Relaxed point defects in Zr2MoAl3 (R-3m)

Each is one defect in a periodic cell, named by the atoms that it adds and removes. Nearby atoms may have rearranged, and its site needn't be the most stable one. Unless it was free, the lattice is the bulk crystal's, which may come from another functional.

One Zr vacancy (Al24Mo8Zr15), relaxed in r2SCAN:
47
Lattice="5.321 9.2162 0 5.321 -9.2162 0 0 24.5764 -8.7523" pbc="T T T"
Mo 5.321 15.36 -8.73
Zr 5.321 18.436 -8.239
Zr 2.664 23.039 -8.239
Zr 7.978 23.039 -8.239
Zr 5.321 27.648 -8.249
Al 5.321 13.814 -6.553
Al 3.982 16.133 -6.553
Al 6.66 16.133 -6.553
Al 2.667 18.434 -6.581
Al 7.975 18.434 -6.581
Al 1.335 20.741 -6.581
Al 3.997 20.74 -6.565
Al 6.645 20.74 -6.565
Al 9.307 20.741 -6.581
Al 5.321 23.034 -6.565
Al 3.989 25.338 -6.581
Al 6.653 25.338 -6.581
Zr 5.321 9.216 -4.861
Zr 2.739 13.87 -4.846
Zr 7.903 13.87 -4.846
Zr 5.321 18.342 -4.846
Mo 2.743 7.728 -4.369
Mo 7.899 7.728 -4.369
Mo 5.321 12.193 -4.369
Mo 5.321 21.504 -4.378
Zr 5.321 6.152 -3.885
Zr 2.667 10.748 -3.885
Zr 7.975 10.748 -3.885
Al 5.321 1.539 -2.191
Al 3.993 3.839 -2.191
Al 6.649 3.839 -2.191
Al 2.706 6.156 -2.183
Al 7.936 6.156 -2.183
Al 1.363 8.481 -2.183
Al 9.278 8.481 -2.183
Al 3.979 13.011 -2.183
Al 6.663 13.011 -2.183
Al 4.001 8.454 -2.142
Al 6.641 8.454 -2.142
Al 5.321 10.74 -2.142
Zr 5.321 -3.072 -0.629
Zr 2.661 1.536 -0.499
Zr 7.981 1.536 -0.499
Zr 5.321 6.144 -0.499
Mo 5.321 -0.011 -0.009
Mo 2.651 4.614 -0.009
Mo 7.991 4.614 -0.009

One Mo vacancy (Al24Mo7Zr16, net moment 3.2 μB), relaxed in r2SCAN:
47
Lattice="5.321 9.2162 0 5.321 -9.2162 0 0 24.5764 -8.7523" pbc="T T T"
Zr 5.321 18.494 -8.249
Zr 2.713 23.01 -8.249
Zr 7.928 23.01 -8.249
Zr 5.321 27.648 -8.226
Al 3.996 11.531 -6.564
Al 6.646 11.531 -6.564
Al 5.321 13.831 -6.625
Al 1.342 16.128 -6.564
Al 3.997 16.125 -6.625
Al 6.645 16.125 -6.625
Al 9.3 16.128 -6.564
Al 2.667 18.422 -6.564
Al 7.975 18.422 -6.564
Al 3.988 20.735 -6.558
Al 6.654 20.735 -6.558
Al 5.321 23.043 -6.558
Zr 2.68 13.836 -4.912
Zr 7.961 13.836 -4.912
Zr 5.321 18.409 -4.912
Zr 5.321 9.216 -4.788
Mo 2.66 7.68 -4.376
Mo 0 12.288 -4.376
Mo 5.321 12.288 -4.376
Mo 2.66 16.896 -4.376
Zr 5.321 15.36 -3.964
Zr 5.321 6.167 -3.841
Zr 2.68 10.741 -3.841
Zr 7.961 10.741 -3.841
Al 5.321 1.533 -2.194
Al 3.988 3.841 -2.194
Al 6.654 3.841 -2.194
Al 2.667 6.154 -2.188
Al 7.975 6.154 -2.188
Al 1.342 8.449 -2.188
Al 9.3 8.449 -2.188
Al 3.996 13.046 -2.188
Al 6.646 13.046 -2.188
Al 3.997 8.452 -2.128
Al 6.645 8.452 -2.128
Al 5.321 10.745 -2.128
Zr 5.321 -3.072 -0.526
Zr 2.713 1.567 -0.503
Zr 7.928 1.567 -0.503
Zr 5.321 6.083 -0.503
Mo 2.66 -4.608 0
Mo 5.321 0 0
Mo 2.66 4.608 0

One Al vacancy (Al23Mo8Zr16, net moment 0.5 μB), relaxed in r2SCAN:
47
Lattice="5.321 9.2162 0 5.321 -9.2162 0 0 24.5764 -8.7523" pbc="T T T"
Mo 2.66 19.949 -8.746
Zr 5.317 18.439 -8.26
Zr 5.325 27.655 -8.26
Zr 7.981 23.018 -8.223
Zr 2.66 23.051 -8.25
Al 6.653 11.525 -6.558
Al 5.321 13.824 -6.564
Al 3.989 16.123 -6.57
Al 6.65 16.137 -6.565
Al 9.313 16.137 -6.565
Al 2.66 18.432 -6.564
Al 7.981 18.432 -6.564
Al 3.989 20.741 -6.558
Al 6.65 20.727 -6.563
Al 9.313 20.727 -6.563
Al 5.321 23.04 -6.564
Al 6.653 25.34 -6.57
Zr 5.325 9.21 -4.869
Zr 2.66 13.813 -4.879
Zr 7.981 13.847 -4.905
Zr 5.317 18.426 -4.869
Mo 5.312 3.083 -4.369
Mo 5.33 12.299 -4.369
Mo 2.66 16.916 -4.383
Mo 2.66 7.64 -4.336
Zr 5.365 6.149 -3.886
Zr 2.66 10.722 -3.883
Zr 7.981 10.77 -3.86
Zr 5.277 15.365 -3.886
Al 3.989 -0.761 -2.187
Al 5.321 1.536 -2.188
Al 6.653 3.833 -2.189
Al 1.343 3.938 -2.213
Al 3.978 3.938 -2.213
Al 7.981 6.144 -2.188
Al 1.343 8.35 -2.163
Al 3.978 8.35 -2.163
Al 6.653 8.455 -2.187
Al 5.321 10.752 -2.188
Al 3.989 13.049 -2.189
Zr 5.277 -3.077 -0.49
Zr 7.981 1.518 -0.516
Zr 2.66 1.567 -0.493
Zr 5.365 6.14 -0.49
Mo 5.33 -0.011 -0.007
Mo 2.66 4.648 -0.04
Mo 5.312 9.205 -0.007
